Relaxed crystal structures

MgZr2O5 (Cmcm), relaxed in PBEsol:
{"group": "Cmcm", "cell": {"a": 3.963, "b": 10.35, "c": 10.43}, "sites": [["Mg", "4c", 0, 0.186, 0.25], ["Zr", "8f", 0, 0.1369, 0.5686], ["O", "4c", 0, 0.7701, 0.25], ["O", "8f", 0, 0.0485, 0.1137], ["O", "8f", 0, 0.3047, 0.0686]]}

ZrGe2O6 (P-31m), relaxed in LDA:
{"group": "P-31m", "cell": {"a": 4.841, "c": 4.53}, "sites": [["Zr", "1a", 0, 0, 0], ["Ge", "2d", "1/3", "2/3", 0.5], ["O", "6k", 0.3519, 0, 0.2719]]}

ZrGe2O6 (Pbcn), relaxed in LDA:
{"group": "Pbcn", "cell": {"a": 13.629, "b": 5.18, "c": 4.933}, "sites": [["Zr", "4c", 0, 0.2196, 0.25], ["Ge", "8d", 0.1703, 0.3344, 0.8296], ["O", "8d", 0.0894, 0.4332, 0.5392], ["O", "8d", 0.0843, 0.0846, 0.9334], ["O", "8d", 0.2609, 0.1271, 0.667]]}
